Relaxed structures from a DFT study of S on Zr's site in free-standing monolayer 1T-ZrS2

They can include metastable forms and reference structures, such as a clean host or a free molecule. Learned potentials proposed many of the starting structures, and made any amorphous part.

A slab (S73Zr35), relaxed in HSE06:
108
Lattice="22.0655 0 0 -11.0328 19.1093 0 0 0 19" pbc="T T F"
S 7.362 10.627 7.947
S 5.494 1.047 8.035
S 9.183 1.056 8.023
S 12.873 1.057 8.033
S 7.337 4.218 8.008
S 11.03 4.236 8.009
S 14.716 4.243 8.031
S -1.844 7.413 8.042
S 1.799 7.413 7.993
S 5.509 7.418 7.95
S 9.198 7.428 7.968
S 12.879 7.438 8.007
S 16.555 7.432 8.034
S -3.682 10.611 8.019
S -0.018 10.614 7.989
S 3.664 10.623 7.954
S 11.048 10.645 8.004
S 14.711 10.628 8.022
S -5.522 13.789 8.026
S -1.845 13.805 8.004
S 1.83 13.817 7.987
S 5.512 13.844 7.988
S 12.875 13.829 8.032
S -3.67 16.998 8.027
S 0.001 16.993 8.018
S 3.69 17 8.038
S 16.559 1.048 8.075
S 20.193 1.082 8.142
S 0.043 4.209 8.133
S 3.599 4.163 8.081
S 18.405 4.246 8.077
S 9.227 13.911 8.075
S -7.353 16.986 8.081
S 7.409 16.969 8.128
S 1.689 0.908 8.203
S 11.092 17.194 8.201
Zr 3.66 6.364 9.36
Zr 7.353 6.376 9.392
Zr 11.04 6.365 9.418
Zr 1.838 9.546 9.402
Zr 5.503 9.562 9.374
Zr 9.187 9.554 9.389
Zr -3.654 12.723 9.448
Zr 0.018 12.729 9.42
Zr 3.685 12.745 9.399
Zr 7.352 12.758 9.355
Zr -5.468 15.897 9.425
Zr -1.813 15.912 9.448
Zr 1.848 15.929 9.448
S -10.668 18.899 9.397
Zr 7.426 0.013 9.481
Zr 11.077 0.006 9.463
Zr 14.759 0.012 9.499
Zr 5.491 3.222 9.475
Zr 9.195 3.196 9.454
Zr 12.885 3.183 9.454
Zr 16.577 3.169 9.471
Zr 18.402 6.322 9.502
Zr -0.037 6.362 9.499
Zr 14.719 6.359 9.454
Zr -1.838 9.545 9.451
Zr 12.862 9.548 9.451
Zr 16.566 9.514 9.464
Zr 10.988 12.744 9.469
Zr 14.735 12.672 9.479
Zr -9.111 15.796 9.518
Zr 5.505 15.961 9.493
Zr -7.203 19.102 9.519
Zr 18.483 0.011 9.555
Zr 20.264 3.097 9.557
Zr 1.746 3.221 9.745
Zr 9.116 15.987 9.739
S 5.508 5.339 10.849
S 3.689 8.494 10.813
S 7.344 8.5 10.815
S 1.85 11.673 10.839
S 5.522 11.669 10.811
S 9.163 11.67 10.845
S -9.311 18.115 10.842
S 7.361 2.127 10.889
S 11.026 2.13 10.885
S 14.693 2.138 10.91
S 9.178 5.328 10.853
S 12.852 5.319 10.875
S 16.527 5.315 10.911
S -3.678 8.519 10.902
S 0.017 8.527 10.88
S 11.008 8.498 10.851
S 14.7 8.496 10.884
S -5.508 11.683 10.897
S -1.824 11.683 10.874
S 12.87 11.671 10.885
S 0.003 14.848 10.873
S 3.658 14.832 10.876
S 7.282 14.786 10.949
S 11.091 14.838 10.949
S -7.315 14.859 10.934
S -3.663 14.854 10.883
S -5.493 18.014 10.935
S -1.838 18.038 10.897
S 1.817 18.035 10.9
S 5.467 18.028 10.948
S 3.728 2.083 10.954
S 18.35 2.144 10.978
S -1.848 5.36 10.952
S 1.869 5.41 10.954
S 9.107 17.999 11.049
S -0.002 2.222 11.053

A slab (S73Zr35, charge +1, net moment 1 μB), relaxed in HSE06:
108
Lattice="22.0655 0 0 -11.0328 19.1093 0 0 0 19" pbc="T T F"
S 9.173 1.066 7.84
S 5.5 7.425 7.837
S -0.003 10.608 7.842
S -1.843 13.79 7.837
S 1.882 13.796 7.849
S 0.027 16.98 7.844
S 3.554 4.141 7.949
S 7.317 4.21 7.872
S 11.066 4.226 7.89
S -1.872 7.427 7.933
S 1.801 7.408 7.855
S 9.201 7.444 7.87
S 12.886 7.449 7.904
S -3.69 10.614 7.886
S 3.691 10.635 7.864
S 14.701 10.642 7.929
S 7.368 10.666 7.903
S -5.537 13.819 7.924
S -3.716 16.975 7.886
S 1.775 0.842 8.03
S 5.388 0.971 8.013
S 12.99 0.999 7.989
S 19.374 1.237 8.023
S 17.293 1.253 7.982
S 14.801 4.212 8.006
S 16.562 7.447 7.961
S 11.041 10.689 7.952
S 5.547 13.884 7.993
S -0.093 4.162 8.053
S 18.396 4.343 8.118
S 12.868 13.935 8.107
S 9.221 13.969 8.11
S 3.743 17.079 8.059
S 11.141 17.064 8.121
S -7.418 16.991 8.183
S 7.405 17.078 8.321
S -10.767 18.923 8.946
Zr 10.957 0.017 9.245
Zr 3.669 6.33 9.247
Zr 7.336 0.015 9.301
Zr 5.457 3.157 9.323
Zr 9.175 3.206 9.308
Zr -0.011 6.406 9.327
Zr 7.335 6.359 9.262
Zr 11.027 6.371 9.3
Zr 14.694 6.418 9.345
Zr 5.514 9.54 9.298
Zr -1.838 9.569 9.314
Zr 1.854 9.552 9.279
Zr 9.195 9.561 9.323
Zr -3.671 12.731 9.304
Zr -0.007 12.71 9.255
Zr 1.815 15.835 9.274
Zr -1.829 15.916 9.253
Zr 12.886 3.192 9.355
Zr -5.516 9.575 9.364
Zr 12.854 9.58 9.362
Zr 3.704 12.717 9.35
Zr 7.384 12.737 9.377
Zr 14.705 12.721 9.374
Zr -5.462 15.887 9.382
Zr -3.68 6.432 9.474
Zr 11.038 12.787 9.45
Zr 5.508 15.913 9.527
Zr 1.702 3.201 9.591
Zr 16.605 3.317 9.579
Zr -1.855 3.268 9.682
Zr 3.465 18.979 9.674
Zr -9.065 15.915 9.816
Zr 9.125 15.971 9.8
Zr -7.307 18.999 9.752
Zr 7.397 19.055 10.022
S 7.359 2.121 10.735
S 11.01 2.102 10.723
S 5.498 5.315 10.709
S 9.175 5.309 10.719
S 0.016 8.523 10.741
S 3.672 8.471 10.697
S 7.341 8.469 10.717
S -1.807 11.708 10.732
S 1.821 11.663 10.717
S -0.005 14.849 10.707
S -1.814 18.035 10.704
S 14.728 2.111 10.82
S 12.853 5.311 10.764
S 1.836 5.385 10.801
S 11.017 8.478 10.756
S 14.701 8.509 10.791
S -3.66 8.612 10.823
S 5.507 11.643 10.767
S 9.178 11.644 10.815
S -5.478 11.695 10.783
S 12.895 11.656 10.834
S -3.599 14.845 10.761
S 3.592 14.815 10.816
S -0.053 2.173 10.904
S 3.674 2.163 10.883
S 16.524 5.427 10.91
S -1.823 5.45 10.919
S -5.346 17.994 10.901
S 1.68 17.968 10.868
S -7.191 14.767 10.951
S 7.277 14.773 10.992
S 11.056 14.807 11.032
S 18.338 2.258 11.142
S 5.367 18.018 11.057
S -9.041 17.98 11.155
S 9.223 17.991 11.163

A slab (S73Zr35, charge -1, net moment 1 μB), relaxed in HSE06:
108
Lattice="22.0655 0 0 -11.0328 19.1093 0 0 0 19" pbc="T T F"
S 9.204 1.052 7.818
S 7.358 4.245 7.805
S 11.055 4.232 7.803
S -1.826 7.394 7.799
S 1.83 7.411 7.814
S 5.513 7.44 7.811
S 12.881 7.432 7.785
S 16.558 7.403 7.779
S 9.196 7.451 7.797
S -3.684 10.61 7.759
S 0 10.606 7.78
S 3.673 10.625 7.82
S 14.695 10.633 7.773
S 7.348 10.652 7.847
S 11.013 10.68 7.84
S -5.538 13.83 7.794
S -1.845 13.805 7.78
S 1.845 13.805 7.835
S -3.696 16.988 7.815
S 0.008 16.978 7.827
S 12.901 1.036 7.86
S 1.977 1.14 7.889
S 5.509 1.051 7.86
S 18.459 4.128 7.935
S -0.042 4.181 7.943
S 3.665 4.242 7.859
S 14.758 4.193 7.852
S 5.51 13.839 7.929
S 12.808 13.922 7.925
S -7.43 16.982 7.94
S 3.706 16.963 7.936
S 9.155 13.952 8.05
S 20.236 0.85 8.101
S 16.659 0.953 8.062
S 10.858 17.098 8.094
S 7.371 16.998 8.212
S 10.808 18.976 8.955
Zr 5.504 3.177 9.248
Zr 9.191 3.181 9.231
Zr 18.394 6.328 9.21
Zr 7.351 6.367 9.226
Zr 11.034 6.369 9.209
Zr 14.722 6.356 9.22
Zr -1.852 9.535 9.202
Zr 1.83 9.537 9.235
Zr 12.867 9.569 9.212
Zr 16.547 9.552 9.2
Zr -3.7 12.736 9.2
Zr -0.023 12.725 9.213
Zr 14.678 12.764 9.2
Zr -1.857 15.923 9.238
Zr 7.321 0.012 9.263
Zr 14.689 0.004 9.344
Zr 16.591 3.147 9.346
Zr 12.881 3.182 9.266
Zr 3.672 6.331 9.259
Zr 0.022 6.351 9.276
Zr 5.502 9.535 9.261
Zr 9.197 9.563 9.254
Zr 3.654 12.712 9.294
Zr 7.349 12.718 9.33
Zr 11.023 12.792 9.33
Zr 1.804 15.915 9.301
Zr -5.52 15.95 9.272
Zr -0.023 19.104 9.272
Zr 3.617 0.008 9.394
Zr 1.816 3.125 9.396
Zr 5.448 15.884 9.451
Zr -1.733 3.177 9.572
Zr -9.146 16.018 9.567
Zr 9.066 15.931 9.803
Zr 7.298 18.993 9.812
S -3.69 8.492 10.632
S 14.713 8.496 10.636
S -5.525 11.667 10.628
S -1.864 11.663 10.635
S 7.38 2.136 10.686
S 11.025 2.13 10.686
S 5.542 5.323 10.683
S 9.208 5.317 10.654
S 12.873 5.325 10.663
S 16.549 5.341 10.693
S 1.86 5.382 10.736
S -0.021 8.514 10.668
S 3.666 8.505 10.679
S 7.359 8.484 10.675
S 11.047 8.489 10.656
S 5.476 11.635 10.725
S 9.189 11.639 10.741
S 1.79 11.654 10.682
S 12.899 11.661 10.681
S -3.671 14.831 10.667
S -0.045 14.828 10.685
S -5.441 18.025 10.735
S -1.836 18.028 10.685
S 1.782 18.029 10.736
S 14.675 2.136 10.755
S 3.748 2.162 10.789
S -1.847 5.402 10.766
S -7.278 14.805 10.759
S 3.575 14.799 10.79
S 0.051 2.243 10.874
S 18.364 2.182 10.922
S 7.2 14.719 10.949
S 11.072 14.807 10.911
S -9.059 18.028 10.874
S 5.317 17.978 10.957
S 8.933 17.893 11.241

A slab (S73Zr35, charge -1, net moment 1 μB), relaxed in HSE06:
108
Lattice="22.0655 0 0 -11.0328 19.1093 0 0 0 19" pbc="T T F"
S -0.001 10.599 7.841
S -1.851 13.806 7.83
S 1.848 13.806 7.829
S -0.002 16.984 7.845
S 9.163 1.049 7.863
S 12.899 1.049 7.86
S 7.292 4.209 7.909
S 11.031 4.23 7.857
S 14.77 4.21 7.905
S -1.817 7.394 7.906
S 1.815 7.393 7.906
S 5.493 7.412 7.872
S 9.181 7.438 7.858
S 12.882 7.439 7.858
S 16.571 7.413 7.87
S -3.681 10.612 7.852
S 3.68 10.611 7.851
S 7.36 10.643 7.88
S 14.703 10.644 7.881
S 11.032 10.685 7.918
S -5.54 13.84 7.911
S 5.538 13.84 7.906
S -3.726 16.982 7.914
S 3.723 16.982 7.909
S 5.364 0.993 8.064
S 16.699 0.994 8.058
S 3.543 4.145 8.066
S 18.52 4.147 8.062
S 9.214 13.966 8.072
S 12.852 13.966 8.074
S 1.633 0.94 8.238
S 20.434 0.94 8.235
S -0.001 4.167 8.172
S -7.425 17.023 8.181
S 7.424 17.023 8.176
S 11.033 17.222 8.242
S -0.002 0 9.156
Zr 7.356 0.011 9.335
Zr 14.707 0.012 9.33
Zr 9.184 3.179 9.3
Zr 12.879 3.18 9.298
Zr 3.686 6.357 9.33
Zr 7.351 6.357 9.304
Zr 11.032 6.364 9.272
Zr 14.713 6.357 9.301
Zr 18.377 6.357 9.329
Zr -5.513 9.555 9.305
Zr -1.844 9.564 9.29
Zr 1.842 9.565 9.29
Zr 5.511 9.555 9.304
Zr 9.197 9.559 9.311
Zr 12.867 9.559 9.312
Zr -3.669 12.734 9.292
Zr -0.001 12.742 9.25
Zr 3.667 12.733 9.289
Zr 7.364 12.736 9.334
Zr 14.701 12.735 9.338
Zr -1.829 15.926 9.288
Zr 1.827 15.927 9.285
Zr -0.001 19.107 9.296
Zr 5.477 3.158 9.403
Zr 16.585 3.16 9.397
Zr -0.001 6.411 9.402
Zr 11.032 12.784 9.41
Zr -5.48 15.905 9.412
Zr 5.478 15.905 9.406
Zr -1.766 3.248 9.773
Zr 1.762 3.247 9.776
Zr -9.102 15.961 9.789
Zr 9.101 15.963 9.785
Zr -7.336 19.012 9.782
Zr 7.332 19.013 9.774
S 11.032 2.124 10.721
S 9.201 5.309 10.727
S 12.863 5.309 10.727
S -3.681 8.517 10.737
S 3.678 8.518 10.736
S 7.353 8.493 10.728
S 11.032 8.483 10.726
S 14.71 8.492 10.728
S -5.494 11.666 10.744
S -1.826 11.687 10.719
S 1.824 11.687 10.719
S 5.493 11.667 10.74
S 0 14.852 10.709
S -1.814 18.036 10.744
S 1.814 18.036 10.74
S 7.388 2.123 10.778
S 14.677 2.123 10.774
S 5.528 5.337 10.783
S 16.534 5.335 10.779
S -0.001 8.564 10.766
S 9.172 11.653 10.786
S 12.89 11.652 10.787
S -3.617 14.83 10.769
S 3.616 14.831 10.765
S -1.863 5.467 10.927
S 1.859 5.467 10.928
S -7.23 14.764 10.933
S 7.228 14.766 10.928
S -5.365 17.989 10.935
S 5.364 17.989 10.93
S 3.731 2.157 10.999
S 18.332 2.156 10.993
S 11.03 14.803 11.005
S -0.004 2.298 11.157
S -9.04 17.964 11.171
S 9.037 17.966 11.164

A slab (S73Zr35, charge -2), relaxed in HSE06:
108
Lattice="22.0655 0 0 -11.0328 19.1093 0 0 0 19" pbc="T T F"
S 1.987 1.147 7.598
S 5.551 1.06 7.606
S 9.224 1.058 7.614
S 11.074 4.247 7.608
S 3.695 4.277 7.604
S 7.384 4.262 7.583
S -1.822 7.413 7.586
S 1.846 7.433 7.601
S 12.895 7.445 7.608
S 16.559 7.415 7.585
S 5.529 7.458 7.612
S 9.216 7.465 7.607
S -3.677 10.618 7.561
S 0.017 10.622 7.583
S 3.692 10.643 7.632
S 14.701 10.634 7.587
S -5.526 13.827 7.59
S -1.827 13.815 7.585
S -3.674 16.992 7.605
S 0.03 16.985 7.635
S 12.917 1.046 7.668
S 18.446 4.142 7.718
S -0.056 4.211 7.677
S 14.777 4.203 7.668
S 7.365 10.66 7.666
S 11.028 10.694 7.67
S 1.866 13.818 7.652
S 12.808 13.906 7.723
S -7.418 16.955 7.682
S 20.111 0.872 7.806
S 5.527 13.863 7.755
S 3.737 16.965 7.756
S 10.802 16.986 7.823
S 16.685 0.968 7.89
S 9.181 13.961 7.892
S 7.403 17.008 8.04
S 10.387 18.749 8.86
Zr 5.502 3.176 8.998
Zr 9.201 3.183 9.019
Zr 18.406 6.331 9
Zr 7.358 6.376 9.018
Zr 11.047 6.377 9.025
Zr 14.736 6.357 9.043
Zr -1.836 9.543 8.998
Zr -5.507 9.561 9.012
Zr 1.85 9.55 9.04
Zr 12.874 9.582 9.043
Zr -3.688 12.749 9
Zr 0 12.74 9.025
Zr 14.684 12.776 9.003
Zr -1.838 15.937 9.043
Zr 3.578 0.031 9.058
Zr 7.327 0.016 9.054
Zr 11.043 0.004 9.074
Zr 1.815 3.086 9.055
Zr 12.9 3.179 9.068
Zr 3.678 6.337 9.051
Zr 0.042 6.351 9.054
Zr 5.524 9.559 9.072
Zr 9.204 9.58 9.069
Zr 3.687 12.734 9.117
Zr 1.839 15.935 9.119
Zr -5.514 15.971 9.058
Zr 14.76 0.007 9.154
Zr 16.612 3.131 9.167
Zr 7.384 12.774 9.151
Zr 11.017 12.817 9.17
Zr -1.722 3.181 9.328
Zr 5.503 15.918 9.313
Zr -9.144 16.031 9.335
Zr 9.149 16.085 9.666
Zr 7.488 18.989 9.654
S -3.672 8.499 10.431
S -5.509 11.68 10.433
S -1.853 11.67 10.435
S 7.375 2.149 10.463
S 11.033 2.141 10.487
S 3.731 2.156 10.502
S 5.548 5.312 10.462
S 9.212 5.318 10.453
S 12.884 5.328 10.478
S -1.829 5.404 10.538
S 1.866 5.352 10.486
S 16.573 5.354 10.503
S -0.009 8.512 10.458
S 3.675 8.502 10.479
S 7.37 8.483 10.486
S 11.057 8.492 10.478
S 14.732 8.505 10.456
S 5.488 11.638 10.543
S 1.802 11.66 10.491
S 12.923 11.673 10.505
S -7.269 14.824 10.542
S -3.666 14.846 10.46
S -0.034 14.84 10.493
S -1.831 18.042 10.481
S 1.793 18.043 10.545
S -5.467 18.051 10.49
S 0.055 2.239 10.6
S 14.69 2.151 10.572
S 9.206 11.643 10.572
S 3.588 14.81 10.615
S -9.073 18.042 10.602
S 18.416 2.202 10.737
S 11.114 14.842 10.743
S 7.234 14.718 10.754
S 5.341 18.016 10.75
S 8.521 17.655 11.439

A slab (S73Zr35, charge +2), relaxed in r2SCAN+rVV10:
108
Lattice="22.0701 0 0 -11.035 19.1132 0 0 0 19" pbc="T T F"
S 5.498 1.057 7.818
S 9.203 1.08 7.834
S 5.51 7.433 7.843
S -5.543 13.769 7.846
S -1.834 13.789 7.82
S -3.673 17.008 7.804
S 1.662 0.891 7.942
S 3.558 4.168 7.918
S 7.351 4.23 7.861
S 11.089 4.228 7.925
S 1.786 7.419 7.869
S 9.219 7.436 7.888
S 12.898 7.432 7.94
S -3.692 10.599 7.897
S -0.008 10.611 7.865
S 3.683 10.644 7.885
S 14.702 10.615 7.927
S 7.37 10.658 7.914
S 1.883 13.805 7.873
S 12.841 13.802 7.932
S -7.408 16.973 7.895
S 0.046 16.995 7.85
S 13.014 1.007 8.023
S 17.317 1.237 8.026
S -1.88 7.425 7.971
S 16.569 7.436 7.998
S 11.041 10.654 7.952
S 5.538 13.895 8.016
S 11.041 17.104 8.05
S 19.409 1.231 8.066
S -0.106 4.177 8.065
S 14.816 4.205 8.053
S 9.206 13.954 8.097
S 3.757 17.091 8.095
S 18.403 4.342 8.16
S 7.399 17.08 8.35
Zr 3.661 6.356 9.237
Zr -5.476 15.897 9.196
Zr -1.829 15.913 9.226
S -10.605 18.82 9.169
Zr 7.393 0.013 9.279
Zr 10.99 0.022 9.258
Zr 5.48 3.22 9.293
Zr 9.193 3.212 9.331
Zr 7.35 6.373 9.277
Zr 5.507 9.546 9.312
Zr 9.192 9.543 9.344
Zr -1.84 9.575 9.348
Zr 1.848 9.561 9.308
Zr -3.664 12.742 9.28
Zr -0.003 12.716 9.281
Zr 1.818 15.846 9.304
Zr -7.212 19.11 9.283
Zr 12.899 3.193 9.411
Zr -0.016 6.415 9.363
Zr 11.041 6.365 9.352
Zr 14.704 6.411 9.4
Zr -5.508 9.557 9.389
Zr 12.859 9.564 9.39
Zr 3.697 12.724 9.384
Zr 7.361 12.733 9.378
Zr 10.999 12.735 9.444
Zr 14.736 12.68 9.359
Zr 12.957 15.775 9.395
Zr -3.675 6.425 9.535
Zr 1.716 3.222 9.567
Zr 16.615 3.307 9.633
Zr 5.506 15.919 9.572
Zr -1.849 3.265 9.716
Zr 3.487 18.987 9.723
Zr 9.119 15.943 9.801
Zr 7.415 19.056 10.076
S 3.695 2.055 10.748
S 7.337 2.107 10.716
S 5.493 5.305 10.714
S 3.673 8.466 10.721
S 7.339 8.468 10.747
S -3.669 14.893 10.688
S -0.031 14.869 10.722
S -5.504 18.031 10.713
S -1.85 18.041 10.701
S -9.331 18.151 10.691
S 11.006 2.095 10.763
S 9.169 5.305 10.756
S 12.858 5.31 10.827
S 1.855 5.371 10.816
S 0.015 8.53 10.783
S 11.018 8.484 10.797
S 14.708 8.519 10.835
S 5.509 11.642 10.796
S 9.184 11.65 10.834
S -5.494 11.733 10.787
S -1.83 11.734 10.75
S 1.811 11.671 10.756
S 12.904 11.679 10.827
S -7.283 14.884 10.781
S -0.015 2.145 10.906
S 14.74 2.109 10.883
S -3.666 8.626 10.871
S 3.586 14.82 10.86
S 11.161 14.84 10.921
S 1.676 17.979 10.905
S -1.811 5.443 10.973
S 16.534 5.42 10.971
S 7.295 14.761 11.023
S 5.385 18.018 11.116
S 18.365 2.249 11.196
S 9.276 17.975 11.175

A slab (S73Zr35, charge +2), relaxed in rev-vdW-DF2:
108
Lattice="21.9866 0 0 -10.9933 19.041 0 0 0 19" pbc="T T F"
S 5.472 1.058 7.802
S 9.168 1.084 7.809
S 7.324 4.214 7.848
S 5.487 7.403 7.826
S -0.008 10.563 7.833
S -5.529 13.711 7.81
S -1.828 13.733 7.775
S 1.885 13.752 7.838
S 0.053 16.936 7.811
S -3.662 16.951 7.764
S 3.537 4.147 7.912
S 11.054 4.213 7.92
S 1.773 7.383 7.853
S 9.188 7.407 7.877
S 12.85 7.4 7.933
S -3.681 10.548 7.87
S 3.67 10.602 7.862
S 7.344 10.62 7.899
S 11 10.614 7.942
S 14.643 10.57 7.909
S 12.784 13.749 7.921
S -7.397 16.915 7.878
S 1.65 0.913 7.957
S 12.981 1.01 8.02
S -1.879 7.384 7.965
S 16.509 7.397 7.994
S 5.521 13.85 8.003
S 17.231 1.223 8.058
S 19.346 1.227 8.095
S -0.114 4.15 8.077
S 14.765 4.182 8.063
S 9.174 13.907 8.092
S 3.758 17.038 8.09
S 10.974 17.031 8.07
S 18.331 4.319 8.177
S 7.372 17.022 8.362
Zr 10.95 0.023 9.235
Zr 3.646 6.329 9.235
Zr -0.004 12.666 9.248
Zr -5.458 15.838 9.161
Zr -1.822 15.852 9.19
S -10.593 18.766 9.217
Zr 3.807 -0.002 9.283
Zr 7.363 0.012 9.265
Zr 5.461 3.209 9.296
Zr 9.158 3.2 9.329
Zr 7.322 6.35 9.273
Zr -1.834 9.536 9.335
Zr 1.842 9.526 9.296
Zr 5.485 9.509 9.303
Zr 9.157 9.506 9.344
Zr 14.68 12.632 9.349
Zr -3.65 12.694 9.252
Zr 1.813 15.786 9.279
Zr 12.845 3.182 9.433
Zr 10.998 6.341 9.36
Zr -0.014 6.39 9.367
Zr 14.648 6.39 9.406
Zr -5.486 9.52 9.382
Zr 12.81 9.529 9.39
Zr 3.683 12.676 9.374
Zr 7.333 12.684 9.377
Zr 12.907 15.712 9.402
Zr 10.957 12.684 9.453
Zr 1.718 3.207 9.586
Zr -3.661 6.396 9.56
Zr 5.487 15.855 9.587
Zr -1.843 3.255 9.749
Zr 16.542 3.293 9.669
Zr 3.476 18.917 9.738
Zr 9.091 15.876 9.816
Zr 7.376 18.982 10.11
S 7.312 2.093 10.723
S 5.473 5.288 10.726
S 3.657 8.438 10.726
S 1.795 11.628 10.75
S -1.821 11.698 10.738
S -3.653 14.838 10.668
S -0.035 14.813 10.703
S -5.474 17.953 10.71
S -1.84 17.964 10.689
S -9.277 18.074 10.725
S 3.694 2.048 10.773
S 10.956 2.076 10.774
S 9.13 5.284 10.77
S 1.852 5.361 10.836
S 7.307 8.435 10.755
S 0.015 8.505 10.79
S 10.975 8.454 10.812
S 14.656 8.491 10.849
S 5.483 11.596 10.802
S 9.145 11.602 10.848
S 12.863 11.633 10.839
S -5.465 11.696 10.784
S -7.24 14.827 10.782
S -0.009 2.116 10.934
S 14.67 2.102 10.926
S 12.806 5.296 10.851
S -3.649 8.609 10.883
S 3.558 14.757 10.864
S 11.124 14.772 10.948
S 1.657 17.902 10.906
S -1.799 5.432 11.007
S 16.467 5.41 11.004
S 7.263 14.694 11.044
S 18.29 2.24 11.236
S 5.356 17.935 11.154
S 9.261 17.912 11.196

A slab (S73Zr35, charge +1, net moment 1 μB), relaxed in rev-vdW-DF2:
108
Lattice="21.9866 0 0 -10.9933 19.041 0 0 0 19" pbc="T T F"
S 10.998 4.211 7.836
S 9.15 7.411 7.835
S 12.846 7.41 7.836
S -3.66 10.575 7.838
S 0.003 10.56 7.832
S 3.666 10.577 7.842
S -1.841 13.757 7.828
S 1.849 13.758 7.832
S 0.005 16.923 7.838
S 9.132 1.04 7.859
S 12.864 1.04 7.864
S 7.268 4.192 7.89
S 14.727 4.191 7.896
S -1.801 7.355 7.913
S 1.806 7.356 7.913
S 5.468 7.382 7.862
S 16.525 7.38 7.864
S 7.335 10.614 7.862
S 14.659 10.612 7.859
S 10.997 10.651 7.89
S -5.519 13.797 7.905
S 5.526 13.799 7.913
S -3.715 16.922 7.905
S 3.723 16.923 7.914
S 5.339 0.989 8.058
S 16.654 0.99 8.067
S 3.529 4.124 8.062
S 18.463 4.123 8.067
S 9.186 13.923 8.062
S 12.806 13.923 8.059
S 1.668 0.96 8.24
S 20.322 0.961 8.244
S 0.002 4.138 8.185
S -7.405 16.969 8.178
S 7.41 16.97 8.186
S 10.996 17.116 8.24
S -10.99 19.039 9.208
Zr 7.323 0.012 9.338
Zr 14.672 0.011 9.347
Zr 9.154 3.172 9.297
Zr 12.839 3.172 9.3
Zr 3.675 6.329 9.344
Zr 7.327 6.336 9.297
Zr 10.997 6.345 9.256
Zr 14.666 6.336 9.3
Zr 18.319 6.329 9.347
Zr -5.492 9.519 9.299
Zr -1.833 9.52 9.3
Zr 1.84 9.52 9.301
Zr 5.499 9.519 9.302
Zr 9.169 9.527 9.297
Zr 12.824 9.527 9.296
Zr -3.662 12.687 9.295
Zr 0.004 12.692 9.258
Zr 3.669 12.687 9.301
Zr 7.349 12.694 9.344
Zr 14.644 12.693 9.338
Zr -1.825 15.868 9.295
Zr 1.832 15.868 9.3
Zr 0.004 19.038 9.299
Zr 5.464 3.15 9.41
Zr 16.529 3.151 9.419
Zr 0.003 6.367 9.436
Zr 10.997 12.734 9.41
Zr -5.474 15.854 9.426
Zr 5.481 15.855 9.437
Zr -1.766 3.214 9.804
Zr 1.772 3.214 9.801
Zr -9.089 15.899 9.797
Zr 9.096 15.899 9.801
Zr -7.32 18.963 9.797
Zr 7.327 18.963 9.804
S 10.995 2.113 10.742
S 9.175 5.292 10.733
S 12.818 5.294 10.736
S 10.997 8.449 10.733
S 7.334 8.46 10.742
S 14.661 8.462 10.742
S -1.818 11.643 10.738
S 1.821 11.642 10.741
S 0.001 14.793 10.738
S 7.371 2.112 10.801
S 14.621 2.114 10.809
S 5.521 5.318 10.803
S 16.473 5.321 10.809
S -3.666 8.488 10.764
S 0.002 8.534 10.801
S 3.672 8.486 10.764
S -5.473 11.619 10.76
S 5.48 11.617 10.764
S 9.148 11.6 10.803
S 12.849 11.601 10.801
S -3.599 14.771 10.793
S 3.603 14.771 10.801
S -1.806 17.971 10.76
S 1.809 17.972 10.764
S 3.743 2.154 11.043
S -1.854 5.44 10.967
S 1.861 5.439 10.965
S -7.204 14.711 10.958
S 7.213 14.71 10.965
S 10.999 14.722 11.044
S -5.349 17.924 10.958
S 5.355 17.926 10.967
S 18.252 2.156 11.051
S 0.005 2.209 11.172
S -9.073 17.933 11.168
S 9.082 17.932 11.172
